Relaxed surfaces of Sr2Ba2O7 (Pmma)

Miller indices refer to the conventional cell with roughly a = 15.8 Å, b = 5.2 Å, c = 4.2 Å. A slab's termination, or an adsorbate's site, needn't be the most stable one. Unless it was free, the lattice is the bulk crystal's, which may come from another functional.

A (401) slab (16 Ba, 56 O and 16 Sr atoms), relaxed in r2SCAN+rVV10 with the first 42 atoms held:
88
Lattice="5.2288 0 0 0 23.0742 0 0 0 26.6486" pbc="T T F"
O 0 0.126 11.155
Sr 2.614 17.947 11.256
O 0 17.849 11.352
Ba 0 20.511 11.427
O 2.614 2.609 11.515
O 2.614 15.53 11.504
O 2.614 14.06 11.599
Ba 0 14.885 11.573
O 0 12.268 11.774
Sr 2.614 0 11.883
Sr 2.614 11.537 11.883
O 0 10.807 11.991
Ba 0 8.189 12.193
O 2.614 9.014 12.166
Ba 0 2.563 12.338
O 2.614 7.544 12.261
O 2.614 20.465 12.251
O 0 5.225 12.413
Sr 2.614 5.127 12.509
O 0 22.948 12.61
O 2.614 2.479 12.982
O 2.614 17.641 13.667
O 0 20.246 14.038
Sr 2.614 14.993 14.14
O 0 14.895 14.235
Ba 0 17.557 14.31
O 2.614 12.576 14.388
O 2.614 22.729 14.398
O 2.614 11.106 14.482
Ba 0 11.93 14.456
O 0 9.313 14.657
Sr 2.614 8.583 14.766
Sr 2.614 20.12 14.766
O 0 7.852 14.875
O 2.614 6.06 15.05
O 2.614 4.59 15.144
Ba 0 5.235 15.076
O 2.614 17.511 15.134
Ba 0 22.683 15.222
O 0 2.27 15.297
Sr 2.614 2.173 15.392
O 0 19.994 15.494
O 2.614 0.398 7.83
O 0 3.096 8.196
Sr 2.614 20.908 8.506
Ba 0 0.34 8.579
O 2.614 5.636 8.603
Ba 0 17.841 8.671
O 2.614 18.511 8.743
O 0 20.758 8.669
O 0 15.261 8.849
O 2.614 17.043 8.87
Sr 2.614 2.943 9.052
O 0 13.792 9.05
Sr 2.614 14.512 9.107
O 2.614 0.368 9.326
Ba 0 11.148 9.305
Ba 0 5.527 9.41
O 2.614 11.974 9.363
O 2.614 10.504 9.507
O 0 8.163 9.64
O 0 2.851 9.671
Sr 2.614 8.088 9.699
O 2.614 5.41 10.074
O 2.614 20.74 10.819
O 2.614 22.454 15.83
O 2.614 14.71 16.574
Sr 2.614 12.032 16.95
O 0 11.956 17.009
O 0 17.269 16.978
O 2.614 9.616 17.141
Ba 0 14.592 17.239
O 2.614 8.146 17.285
Ba 0 8.972 17.343
O 2.614 19.752 17.322
Sr 2.614 5.608 17.541
O 0 6.327 17.599
Sr 2.614 17.177 17.596
O 2.614 3.077 17.779
O 0 4.859 17.8
O 2.614 1.609 17.905
Ba 0 2.279 17.978
O 2.614 14.484 18.045
O 0 22.436 17.979
Ba 0 19.78 18.07
Sr 2.614 22.286 18.142
O 0 17.024 18.452
O 2.614 19.721 18.819

A (301) slab (16 Ba, 56 O and 16 Sr atoms), relaxed in r2SCAN+rVV10 with the first 35 atoms held:
88
Lattice="5.2288 0 0 0 20.3254 0 0 0 28.4657" pbc="T T F"
O 2.614 8.963 12.023
Ba 0 8.151 12.166
O 0 0.022 12.283
O 2.614 2.531 12.287
O 2.614 7.521 12.325
O 2.614 17.715 12.285
O 0 5.247 12.805
Sr 2.614 5.164 12.914
Ba 0 17.724 12.934
Sr 2.614 0 13.021
Ba 0 2.602 13.109
Sr 2.614 15.161 13.129
O 0 15.078 13.237
O 2.614 12.804 13.717
O 2.614 2.61 13.758
O 2.614 17.795 13.756
O 0 20.304 13.759
Ba 0 12.175 13.876
O 2.614 11.362 14.019
O 0 9.613 14.447
Sr 2.614 8.905 14.658
O 0 8.197 14.869
O 2.614 6.448 15.297
Ba 0 5.635 15.44
O 2.614 0.015 15.56
O 2.614 5.006 15.599
O 2.614 15.2 15.558
O 0 17.832 15.556
O 0 2.732 16.079
Sr 2.614 2.649 16.187
Ba 0 15.208 16.207
Sr 2.614 17.81 16.295
Ba 0 0.086 16.382
Sr 2.614 12.646 16.402
O 0 12.563 16.511
O 0 14.545 7.763
O 0 13.127 8.244
Sr 2.614 13.664 8.157
O 2.614 11.38 8.78
O 0 2.562 8.936
Ba 0 10.574 8.875
O 2.614 5.097 8.978
O 2.614 20.222 8.967
O 2.614 9.993 9.244
O 0 7.742 9.641
Sr 2.614 7.645 9.728
Ba 0 20.226 9.701
Sr 2.614 2.518 9.801
Ba 0 5.115 9.79
Sr 2.614 17.778 9.944
O 2.614 15.335 10.022
O 0 17.677 10.208
O 0 2.519 10.431
Ba 0 14.806 10.416
O 2.614 0.004 10.459
O 2.614 5.094 10.466
O 2.614 14.019 10.714
O 0 12.132 11.098
Sr 2.614 11.424 11.379
O 0 10.712 11.534
O 2.614 10.327 17.022
O 2.614 15.284 17.028
O 0 17.763 17.035
O 2.614 20.236 17.015
Ba 0 9.644 17.106
O 2.614 8.859 17.181
O 0 7.082 17.881
Sr 2.614 6.323 18.067
O 2.614 3.821 18.371
O 0 5.683 18.377
O 2.614 2.408 18.773
Ba 0 3.073 18.763
O 2.614 12.773 18.848
O 0 15.33 18.893
O 2.614 17.829 18.878
O 0 0.239 19.151
Sr 2.614 0.099 19.332
Ba 0 12.733 19.506
Sr 2.614 15.335 19.517
Sr 2.614 10.23 19.555
Ba 0 17.953 19.615
O 0 10.081 19.666
O 2.614 7.958 20.111
O 2.614 12.745 20.335
O 0 15.285 20.387
O 2.614 17.97 20.368
O 2.614 6.542 20.542
Ba 0 7.52 20.472

A (501) slab (20 Ba, 70 O and 20 Sr atoms), relaxed in r2SCAN+rVV10 with the first 42 atoms held:
110
Lattice="5.2288 0 0 0 26.1878 0 0 0 28.6933" pbc="T T F"
Ba 0 2.497 12.541
O 0 25.982 12.515
O 0 5.135 12.909
Sr 2.614 5.027 12.993
O 2.614 7.457 13.013
Ba 0 8.105 13.016
O 0 12.205 13.049
O 2.614 20.591 12.981
O 2.614 8.928 13.081
O 0 10.729 13.104
Sr 2.614 11.467 13.076
O 2.614 14.006 13.072
Ba 0 14.828 13.137
O 2.614 15.477 13.14
O 2.614 2.343 13.171
O 0 17.799 13.244
Sr 2.614 17.907 13.16
Ba 0 20.437 13.611
O 0 23.14 13.637
Sr 2.614 22.934 14.347
O 2.614 25.568 14.268
O 2.614 20.3 14.425
O 0 22.728 15.056
Ba 0 25.431 15.082
O 0 1.881 15.449
Sr 2.614 1.773 15.533
O 2.614 17.337 15.522
O 2.614 4.203 15.553
Ba 0 4.852 15.556
O 2.614 5.674 15.621
O 0 7.475 15.644
Sr 2.614 8.213 15.617
O 0 8.951 15.589
O 2.614 10.752 15.613
Ba 0 11.575 15.677
O 2.614 12.223 15.681
Sr 2.614 14.653 15.7
O 2.614 25.277 15.712
O 0 14.545 15.785
Ba 0 17.183 16.152
O 0 19.886 16.178
O 2.614 22.314 16.809
O 2.614 0.983 7.896
Sr 2.614 24.654 8.15
O 0 24.582 8.331
O 0 3.609 8.524
Ba 0 0.87 8.604
O 2.614 5.997 9.177
O 2.614 0.657 9.356
Sr 2.614 3.335 9.354
O 0 3.196 9.961
Ba 0 5.851 9.983
O 2.614 23.493 10.211
Sr 2.614 8.321 10.539
O 0 8.423 10.479
Ba 0 11.363 10.471
O 0 13.992 10.512
O 0 15.471 10.461
O 2.614 5.618 10.616
O 2.614 10.708 10.593
O 2.614 12.18 10.622
Sr 2.614 14.703 10.641
Ba 0 18.041 10.576
O 2.614 18.66 10.647
O 2.614 17.197 10.707
Sr 2.614 21.008 10.724
O 0 20.877 10.891
Ba 0 23.587 10.88
O 0 0.2 11.099
O 2.614 2.628 11.726
O 2.614 23.611 11.691
Sr 2.614 0.018 11.85
Sr 2.614 19.678 16.866
O 2.614 17.062 16.969
O 0 19.462 17.596
Ba 0 22.179 17.638
O 2.614 0.88 17.807
O 2.614 7.55 17.993
Ba 0 1.529 18.076
O 2.614 9.017 18.136
O 2.614 14.125 18.091
Sr 2.614 24.677 18.115
Ba 0 8.34 18.244
O 0 11.339 18.218
Sr 2.614 11.405 18.167
O 2.614 21.885 18.203
O 0 24.78 18.236
O 0 4.176 18.273
Sr 2.614 5.018 18.304
O 0 5.654 18.429
O 2.614 2.212 18.461
Ba 0 13.913 18.74
O 0 16.614 18.775
Sr 2.614 16.437 19.371
O 2.614 19.047 19.398
O 2.614 13.745 19.53
Ba 0 18.973 20.134
O 0 16.218 20.217
O 0 21.675 20.359
O 0 1.579 20.546
Sr 2.614 21.459 20.489
O 2.614 3.878 20.608
O 2.614 23.882 20.564
O 2.614 25.347 20.617
O 2.614 5.349 20.766
Ba 0 24.485 20.762
Sr 2.614 1.552 20.913
Ba 0 4.34 20.945
O 2.614 18.874 20.886
O 0 1.825 22.008

A (201) slab (12 Ba, 42 O and 12 Sr atoms), relaxed in r2SCAN+rVV10 with the first 22 atoms held:
66
Lattice="5.2288 0 0 0 18.1082 0 0 0 28.3515" pbc="T T F"
O 2.614 12.719 12.546
Ba 0 12.129 12.816
O 2.614 2.356 12.996
O 0 5.122 13.015
Sr 2.614 5.059 13.136
O 2.614 11.355 13.103
O 0 17.996 13.446
Ba 0 2.575 13.792
O 0 9.712 13.84
O 2.614 15.408 13.923
Sr 2.614 0 14.176
Sr 2.614 9.054 14.176
O 2.614 2.7 14.428
O 0 8.396 14.511
Ba 0 15.533 14.56
O 0 0.112 14.906
O 2.614 6.753 15.248
Sr 2.614 13.049 15.215
O 0 12.986 15.337
O 2.614 15.752 15.356
Ba 0 5.979 15.536
O 2.614 5.39 15.806
O 2.614 10.341 8.062
Ba 0 9.458 8.238
O 2.614 8.992 8.675
O 2.614 4.194 9.276
O 0 6.955 9.434
Sr 2.614 6.791 9.486
O 0 1.726 9.679
Ba 0 4.385 10.098
O 0 11.503 10.051
O 2.614 17.199 10.224
Sr 2.614 10.728 10.506
Sr 2.614 1.829 10.554
O 2.614 4.461 10.741
O 0 10.176 10.737
Ba 0 17.354 10.931
O 0 1.944 11.159
Sr 2.614 14.981 11.641
O 2.614 8.612 11.748
O 2.614 17.59 11.668
Ba 0 7.819 11.892
O 0 14.949 11.924
O 2.614 7.16 11.968
O 0 3.159 16.427
O 2.614 10.948 16.384
Ba 0 10.29 16.459
O 2.614 9.496 16.603
O 2.614 0.519 16.683
Sr 2.614 3.127 16.71
O 0 16.164 17.192
Ba 0 0.754 17.42
O 0 7.932 17.615
O 2.614 13.647 17.611
Sr 2.614 7.38 17.846
Sr 2.614 16.279 17.798
O 2.614 0.909 18.127
O 0 6.606 18.3
Ba 0 13.723 18.253
O 0 16.382 18.672
O 0 11.153 18.917
Sr 2.614 11.318 18.866
O 2.614 13.914 19.075
O 2.614 9.116 19.677
Ba 0 8.65 20.114
O 2.614 7.768 20.289

A (301) slab (16 Ba, 56 O and 16 Sr atoms), relaxed in r2SCAN+rVV10 with the first 31 atoms held:
88
Lattice="5.2288 0 0 0 20.3254 0 0 0 28.9359" pbc="T T F"
Sr 2.614 20.192 12.019
O 0 20.109 12.128
O 2.614 2.5 12.646
O 0 5.009 12.65
O 2.614 7.641 12.648
O 2.614 17.835 12.607
Ba 0 17.206 12.766
O 2.614 16.393 12.909
O 0 14.644 13.337
Sr 2.614 13.936 13.548
O 0 13.228 13.759
O 2.614 11.479 14.187
Ba 0 10.666 14.33
O 0 2.537 14.447
O 2.614 20.231 14.449
O 2.614 5.046 14.45
O 2.614 10.037 14.489
O 0 7.763 14.969
Sr 2.614 7.679 15.077
Ba 0 20.239 15.097
Sr 2.614 2.515 15.185
Ba 0 5.117 15.273
Sr 2.614 17.677 15.292
O 0 17.594 15.401
O 0 2.494 15.923
O 2.614 5.125 15.921
O 2.614 15.319 15.881
O 2.614 20.31 15.919
Ba 0 14.69 16.04
O 2.614 13.878 16.183
O 0 12.128 16.611
O 2.614 4.815 7.841
O 0 7.41 7.815
O 2.614 9.941 7.891
Ba 0 4.794 8.575
O 0 12.419 8.612
Sr 2.614 12.408 8.576
Sr 2.614 7.394 8.688
Ba 0 9.944 8.746
Sr 2.614 2.37 8.878
O 0 2.205 9.062
O 2.614 4.915 9.335
O 0 7.338 9.309
O 2.614 0.068 9.446
O 2.614 10.039 9.374
Ba 0 19.75 9.455
O 2.614 18.965 9.769
O 0 17.262 10.021
Sr 2.614 16.577 10.353
O 0 15.86 10.476
O 2.614 14.015 10.552
Ba 0 13.313 10.963
O 2.614 2.549 11.191
O 0 5.057 11.175
O 2.614 7.562 11.175
O 2.614 12.673 11.193
O 0 10.222 11.722
Ba 0 2.419 11.829
Sr 2.614 10.206 11.794
Sr 2.614 5.03 11.934
Ba 0 7.615 12.007
Sr 2.614 11.374 16.833
O 0 10.75 17.158
O 2.614 7.5 17.469
Ba 0 8.118 17.595
O 2.614 2.545 17.725
O 2.614 8.96 17.737
O 2.614 17.703 17.736
O 0 0.006 17.77
Sr 2.614 0.033 18.401
Ba 0 17.742 18.415
Ba 0 2.647 18.538
Sr 2.614 5.22 18.5
O 0 5.352 18.502
Sr 2.614 15.191 18.478
O 0 15.032 18.589
O 2.614 12.82 18.973
O 2.614 2.455 19.217
O 2.614 17.72 19.224
Ba 0 12.337 19.322
O 0 20.284 19.263
O 2.614 11.44 19.47
O 0 8.895 19.944
Sr 2.614 9.177 20.288
O 2.614 6.842 20.444
O 2.614 5.459 20.974
Ba 0 6.384 20.985
O 0 9.078 21.413

A (501) slab (20 Ba, 70 O and 20 Sr atoms), relaxed in r2SCAN+rVV10 with the first 44 atoms held:
110
Lattice="5.2288 0 0 0 26.1878 0 0 0 29.2908" pbc="T T F"
Sr 2.614 1.773 12.337
O 0 1.881 12.253
O 2.614 17.337 12.325
Ba 0 4.852 12.36
O 2.614 5.674 12.425
O 0 7.475 12.448
Sr 2.614 8.213 12.42
O 0 8.951 12.393
O 2.614 10.752 12.416
Ba 0 11.575 12.481
O 2.614 12.223 12.484
Sr 2.614 14.653 12.504
O 2.614 25.277 12.515
O 0 14.545 12.588
Ba 0 17.183 12.955
O 0 19.886 12.981
O 2.614 22.314 13.612
Sr 2.614 19.68 13.69
O 2.614 17.046 13.769
O 0 19.474 14.4
Ba 0 22.177 14.426
O 0 24.815 14.793
O 2.614 0.949 14.897
Ba 0 1.598 14.9
O 0 5.697 14.933
O 2.614 14.083 14.866
Sr 2.614 24.707 14.877
O 2.614 2.42 14.965
O 0 4.221 14.988
Sr 2.614 4.959 14.961
O 2.614 7.498 14.956
Ba 0 8.321 15.021
O 2.614 8.969 15.024
Sr 2.614 11.399 15.044
O 0 11.291 15.128
O 2.614 22.023 15.056
Ba 0 13.929 15.496
O 0 16.632 15.522
Sr 2.614 16.426 16.231
O 2.614 19.06 16.153
O 2.614 13.792 16.31
O 0 16.22 16.94
Ba 0 18.923 16.966
O 2.614 23.883 17.438
O 0 0.469 7.901
O 2.614 2.782 8.542
Sr 2.614 0.233 8.729
O 0 0.034 9.326
Ba 0 2.641 9.349
O 2.614 20.519 9.731
O 0 5.25 9.822
Ba 0 8.122 9.809
O 0 12.251 9.819
Sr 2.614 5.119 9.866
O 2.614 7.491 9.926
O 0 10.771 9.856
Ba 0 14.814 9.92
O 2.614 2.371 9.972
O 2.614 8.961 9.976
Sr 2.614 11.476 9.987
O 2.614 13.993 10.037
O 2.614 15.463 10.002
Sr 2.614 17.844 10.068
O 0 17.705 10.224
Ba 0 20.319 10.427
O 0 23.057 10.372
O 2.614 25.391 11.03
O 2.614 20.209 11.194
Sr 2.614 22.782 11.228
O 0 22.668 11.814
Ba 0 25.391 11.763
O 2.614 4.208 12.257
O 2.614 5.71 17.238
O 2.614 10.916 17.426
Sr 2.614 1.748 17.507
O 2.614 18.644 17.549
Sr 2.614 21.436 17.45
O 0 21.551 17.466
Ba 0 24.519 17.496
O 2.614 25.354 17.496
O 0 0.959 17.585
O 0 2.439 17.585
Ba 0 5.088 17.593
O 2.614 4.314 17.739
Sr 2.614 8.156 17.676
O 0 8.113 17.789
Ba 0 10.741 17.994
O 0 13.41 18.12
Sr 2.614 13.217 18.734
O 2.614 15.815 18.739
O 2.614 10.569 18.872
O 0 12.955 19.544
Ba 0 15.737 19.49
O 0 18.369 19.686
Sr 2.614 18.204 19.83
O 2.614 0.906 19.916
O 2.614 7.168 19.859
O 2.614 20.599 19.879
O 2.614 22.069 19.923
Sr 2.614 24.582 19.943
Ba 0 1.699 20.143
O 2.614 2.37 20.056
Ba 0 21.238 20.057
O 0 23.821 20.137
O 0 25.299 20.139
O 0 4.891 20.182
O 2.614 15.577 20.217
Sr 2.614 4.755 20.251
Ba 0 7.364 20.554
O 2.614 6.979 21.331

A (100) slab (8 Ba, 28 O and 8 Sr atoms), relaxed in r2SCAN+rVV10 with the first 20 atoms held:
44
Lattice="5.2288 0 0 0 8.2565 0 0 0 31.9164" pbc="T T F"
O 0 0.599 12.362
O 0 4.727 12.362
O 2.614 2.004 13.488
O 2.614 6.132 13.488
Ba 0 2.612 14.046
Ba 0 6.741 14.046
O 2.614 3.122 14.447
O 2.614 7.25 14.447
O 0 0.76 15.958
Sr 2.614 0.896 15.958
O 0 4.888 15.958
Sr 2.614 5.025 15.958
O 2.614 3.122 17.469
O 2.614 7.25 17.469
Ba 0 2.612 17.871
Ba 0 6.741 17.871
O 2.614 2.004 18.428
O 2.614 6.132 18.428
O 0 0.599 19.555
O 0 4.727 19.555
Sr 2.614 3.305 8.13
O 0 3.493 8.207
O 2.614 1.05 9.266
O 2.614 5.184 9.427
Ba 0 5.63 9.763
Ba 0 1.61 9.854
O 2.614 2.102 10.331
O 2.614 6.107 10.561
O 0 3.575 11.449
O 0 7.682 11.458
Sr 2.614 8.213 11.862
Sr 2.614 4.112 11.981
Sr 2.614 8.24 19.936
Sr 2.614 4.085 20.054
O 0 3.553 20.458
O 0 7.703 20.467
O 2.614 1.978 21.356
O 2.614 6.23 21.585
Ba 0 5.738 22.062
Ba 0 1.501 22.154
O 2.614 1.056 22.489
O 2.614 5.178 22.651
O 0 7.621 23.709
Sr 2.614 7.433 23.786

A (401) slab (24 Ba, 84 O and 24 Sr atoms), relaxed in r2SCAN+rVV10 with the first 44 atoms held:
132
Lattice="5.2288 0 0 0 23.0742 0 0 0 32.4154" pbc="T T F"
O 2.614 17.641 13.667
O 0 20.246 14.038
Sr 2.614 14.993 14.14
O 0 14.895 14.235
Ba 0 17.557 14.31
O 2.614 12.576 14.388
O 2.614 22.729 14.398
O 2.614 11.106 14.482
Ba 0 11.93 14.456
O 0 9.313 14.657
Sr 2.614 8.583 14.766
Sr 2.614 20.12 14.766
O 0 7.852 14.875
O 2.614 6.06 15.05
O 2.614 4.59 15.144
Ba 0 5.235 15.076
O 2.614 17.511 15.134
Ba 0 22.683 15.222
O 0 2.27 15.297
Sr 2.614 2.173 15.392
O 0 19.994 15.494
O 2.614 22.599 15.865
O 2.614 14.686 16.55
O 0 17.292 16.922
Sr 2.614 12.038 17.023
O 0 11.941 17.119
Ba 0 14.602 17.194
Ba 0 8.976 17.339
O 2.614 9.621 17.271
O 2.614 19.775 17.281
O 2.614 8.151 17.366
O 0 6.359 17.541
Sr 2.614 5.628 17.649
Sr 2.614 17.165 17.649
O 0 4.898 17.758
O 2.614 3.105 17.933
O 2.614 1.635 18.028
Ba 0 2.281 17.959
O 2.614 14.556 18.017
Ba 0 19.729 18.105
O 0 22.39 18.18
Sr 2.614 22.292 18.276
O 0 17.039 18.377
O 2.614 19.645 18.749
O 2.614 0.369 7.86
O 0 3.089 8.175
Ba 0 0.332 8.6
O 2.614 5.646 8.569
Ba 0 17.833 8.605
Sr 2.614 20.896 8.587
O 0 15.223 8.71
O 0 20.75 8.717
O 0 13.745 8.836
O 2.614 17.021 8.83
O 2.614 18.497 8.782
Sr 2.614 14.448 8.876
Sr 2.614 2.952 9.027
Ba 0 11.126 9.245
O 2.614 11.947 9.329
O 2.614 0.375 9.356
Ba 0 5.541 9.379
O 2.614 10.479 9.474
O 0 8.157 9.634
O 0 2.861 9.651
Sr 2.614 8.08 9.676
O 2.614 5.406 10.037
O 2.614 20.946 10.973
O 0 0.176 11.167
O 0 17.757 11.165
Sr 2.614 17.823 11.239
O 2.614 14.036 11.273
Ba 0 14.865 11.421
Ba 0 20.48 11.433
O 2.614 2.654 11.502
O 0 12.271 11.719
O 2.614 15.45 11.703
Sr 2.614 0.109 11.922
O 0 10.801 11.882
Sr 2.614 11.522 11.857
O 2.614 7.539 12.178
Ba 0 8.189 12.208
O 2.614 20.15 12.216
Ba 0 2.604 12.308
O 2.614 9.009 12.254
O 0 5.239 12.389
Sr 2.614 5.154 12.478
O 0 22.981 12.616
O 2.614 2.556 12.971
O 2.614 11.655 19.444
O 0 14.305 19.8
Sr 2.614 9.057 19.938
O 0 8.972 20.026
Ba 0 11.607 20.107
O 2.614 5.202 20.162
Ba 0 6.022 20.207
O 2.614 6.672 20.238
O 2.614 17.136 20.199
O 0 3.41 20.534
Sr 2.614 14.102 20.493
Sr 2.614 2.689 20.559
O 0 1.94 20.696
O 2.614 21.836 20.713
O 2.614 11.557 20.913
Ba 0 16.806 20.983
Ba 0 22.42 20.995
O 2.614 0.175 21.143
O 0 14.035 21.248
Sr 2.614 19.462 21.176
O 0 19.528 21.251
O 2.614 16.339 21.443
O 2.614 8.805 22.378
Sr 2.614 6.131 22.74
O 0 6.054 22.782
O 0 11.35 22.764
O 2.614 3.732 22.942
Ba 0 8.67 23.036
O 2.614 2.265 23.086
O 2.614 13.836 23.059
Ba 0 3.085 23.171
Sr 2.614 11.259 23.389
Sr 2.614 22.837 23.539
O 0 0.466 23.58
O 2.614 18.788 23.633
O 2.614 20.264 23.585
O 0 16.536 23.699
O 0 22.062 23.705
O 2.614 8.565 23.847
Ba 0 13.879 23.815
Sr 2.614 16.389 23.829
Ba 0 19.452 23.811
O 0 11.122 24.241
O 2.614 13.842 24.556

A (301) slab (24 Ba, 84 O and 24 Sr atoms), relaxed in r2SCAN+rVV10 with the first 44 atoms held:
132
Lattice="5.2288 0 0 0 20.3254 0 0 0 35.0124" pbc="T T F"
O 0 9.613 14.447
Sr 2.614 8.905 14.658
O 0 8.197 14.869
O 2.614 6.448 15.297
Ba 0 5.635 15.44
O 2.614 0.015 15.56
O 2.614 5.006 15.599
O 2.614 15.2 15.558
O 0 17.832 15.556
O 0 2.732 16.079
Sr 2.614 2.649 16.187
Ba 0 15.208 16.207
Sr 2.614 17.81 16.295
Ba 0 0.086 16.382
Sr 2.614 12.646 16.402
O 0 12.563 16.511
O 2.614 0.095 17.031
O 2.614 10.288 16.99
O 2.614 15.279 17.029
O 0 17.788 17.033
Ba 0 9.659 17.149
O 2.614 8.847 17.292
O 0 7.097 17.72
Sr 2.614 6.39 17.931
O 0 5.682 18.142
O 2.614 3.932 18.57
Ba 0 3.12 18.713
O 2.614 12.684 18.832
O 0 15.316 18.83
O 2.614 17.825 18.833
O 2.614 2.491 18.872
O 0 0.216 19.352
Sr 2.614 0.133 19.46
Ba 0 12.693 19.48
Sr 2.614 15.294 19.568
Sr 2.614 10.131 19.675
Ba 0 17.896 19.655
O 0 10.047 19.784
O 2.614 7.773 20.264
O 2.614 12.764 20.302
O 0 15.273 20.306
O 2.614 17.905 20.304
Ba 0 7.144 20.423
O 2.614 6.331 20.566
O 0 14.501 7.735
Sr 2.614 13.625 8.132
O 0 13.087 8.224
O 2.614 11.333 8.766
O 0 2.541 8.921
Ba 0 10.538 8.852
O 2.614 5.074 8.959
O 2.614 20.198 8.996
O 2.614 9.951 9.244
O 0 7.721 9.64
Sr 2.614 7.606 9.699
Ba 0 20.208 9.71
Sr 2.614 2.494 9.789
Ba 0 5.101 9.785
O 2.614 15.305 9.955
Sr 2.614 17.752 9.952
O 0 17.667 10.218
O 0 2.5 10.415
O 2.614 5.056 10.446
Ba 0 14.794 10.395
O 2.614 20.286 10.489
O 2.614 14.009 10.686
O 0 12.1 11.056
Sr 2.614 11.385 11.352
O 0 10.687 11.513
O 2.614 8.949 12.142
O 2.614 7.477 12.225
Ba 0 8.142 12.191
O 0 0.041 12.287
O 2.614 2.558 12.273
O 2.614 17.493 12.305
O 0 5.241 12.791
Sr 2.614 5.159 12.895
Ba 0 17.706 12.928
Sr 2.614 0.03 13.049
Ba 0 2.615 13.083
Sr 2.614 15.1 13.138
O 0 15.031 13.22
O 2.614 12.771 13.638
O 2.614 2.59 13.743
O 2.614 17.89 13.725
O 0 0.016 13.761
Ba 0 12.184 13.812
O 2.614 11.355 14.028
O 0 4.552 21.015
Sr 2.614 3.831 21.21
O 0 3.126 21.41
O 2.614 0.062 21.907
O 2.614 10.126 22.115
O 0 12.806 22.1
O 2.614 15.64 22.095
Ba 0 0.639 22.231
O 2.614 1.483 22.33
Sr 2.614 18.096 22.734
Ba 0 10.177 22.767
Sr 2.614 12.698 22.809
O 0 18.18 22.844
Ba 0 15.446 22.918
Sr 2.614 7.618 22.955
O 0 7.557 23.087
O 2.614 15.039 23.444
O 2.614 5.314 23.631
O 2.614 10.241 23.582
O 0 12.738 23.571
Ba 0 4.604 23.687
O 2.614 3.841 23.757
O 0 2.136 24.654
Sr 2.614 1.395 24.9
O 2.614 19.195 24.977
O 0 0.738 25.15
O 2.614 17.75 25.258
O 2.614 7.803 25.409
O 0 10.355 25.442
O 2.614 12.839 25.388
Ba 0 18.41 25.406
O 0 15.577 25.658
Sr 2.614 15.43 25.798
Ba 0 7.758 26.048
Sr 2.614 5.29 26.144
Sr 2.614 10.351 26.079
Ba 0 12.973 26.138
O 0 5.13 26.252
O 2.614 3.06 26.833
O 2.614 7.788 26.898
O 0 10.311 26.936
O 2.614 12.995 26.876
Ba 0 2.648 27.219
O 2.614 1.684 27.378

A (201) slab (20 Ba, 70 O and 20 Sr atoms), relaxed in r2SCAN+rVV10 with the first 42 atoms held:
110
Lattice="5.2288 0 0 0 18.1082 0 0 0 35.6998" pbc="T T F"
O 2.614 2.7 14.428
O 0 8.396 14.511
Ba 0 15.533 14.56
O 0 0.112 14.906
O 2.614 6.753 15.248
Sr 2.614 13.049 15.215
O 0 12.986 15.337
O 2.614 15.752 15.356
Ba 0 5.979 15.536
O 2.614 5.39 15.806
O 2.614 10.836 16.22
Ba 0 10.247 16.49
O 2.614 0.474 16.67
O 0 3.24 16.689
Sr 2.614 3.177 16.811
O 2.614 9.473 16.777
O 0 16.114 17.12
Ba 0 0.693 17.466
O 0 7.83 17.514
O 2.614 13.526 17.597
Sr 2.614 7.172 17.85
Sr 2.614 16.226 17.85
O 2.614 0.818 18.102
O 0 6.514 18.185
Ba 0 13.651 18.234
O 0 16.338 18.58
O 2.614 4.871 18.922
Sr 2.614 11.166 18.889
O 0 11.104 19.011
O 2.614 13.87 19.03
Ba 0 4.097 19.21
O 2.614 3.507 19.48
O 2.614 8.954 19.894
Ba 0 8.364 20.164
O 2.614 16.7 20.344
O 0 1.357 20.363
Sr 2.614 1.295 20.485
O 2.614 7.591 20.451
O 0 14.232 20.794
Ba 0 16.918 21.14
O 0 5.947 21.188
O 2.614 11.644 21.272
O 2.614 10.204 8.012
Ba 0 9.335 8.187
O 2.614 8.861 8.632
O 2.614 4.081 9.275
Sr 2.614 6.657 9.37
O 0 6.866 9.376
O 0 1.69 9.706
O 0 11.387 9.935
Ba 0 4.347 10.113
O 2.614 17.202 10.237
Sr 2.614 10.618 10.449
Sr 2.614 1.783 10.562
O 2.614 4.389 10.731
O 0 10.1 10.692
Ba 0 17.331 10.939
O 0 1.908 11.184
Sr 2.614 14.969 11.628
O 2.614 17.547 11.692
O 2.614 7.084 11.789
Ba 0 7.78 11.883
O 2.614 8.558 11.881
O 0 14.92 11.91
O 2.614 12.593 12.112
Ba 0 12.163 12.616
O 2.614 2.299 13.012
O 0 5.079 13
Sr 2.614 5.017 13.114
O 2.614 11.471 13.082
O 0 18.008 13.446
Ba 0 2.556 13.787
O 0 9.723 13.844
O 2.614 15.294 13.96
Sr 2.614 18.091 14.198
Sr 2.614 9.132 14.251
Sr 2.614 5.212 21.449
Sr 2.614 14.361 21.501
O 2.614 17.158 21.74
O 0 4.621 21.856
Ba 0 11.788 21.913
O 0 14.444 22.254
O 2.614 2.873 22.617
Sr 2.614 9.327 22.586
O 0 9.265 22.699
O 2.614 12.044 22.688
Ba 0 2.18 23.084
O 2.614 1.75 23.587
O 2.614 5.785 23.818
Ba 0 6.563 23.817
O 0 17.532 23.789
O 2.614 7.26 23.911
O 2.614 14.904 24.007
Sr 2.614 17.482 24.072
O 0 12.435 24.516
Ba 0 15.121 24.76
O 0 4.243 25.008
O 2.614 9.955 24.969
Sr 2.614 12.561 25.138
Sr 2.614 3.726 25.251
O 2.614 15.25 25.463
Ba 0 9.997 25.587
O 0 2.957 25.765
O 0 12.654 25.994
O 0 7.477 26.323
Sr 2.614 7.686 26.33
O 2.614 10.262 26.425
O 2.614 5.483 27.068
Ba 0 5.009 27.513
O 2.614 4.14 27.687
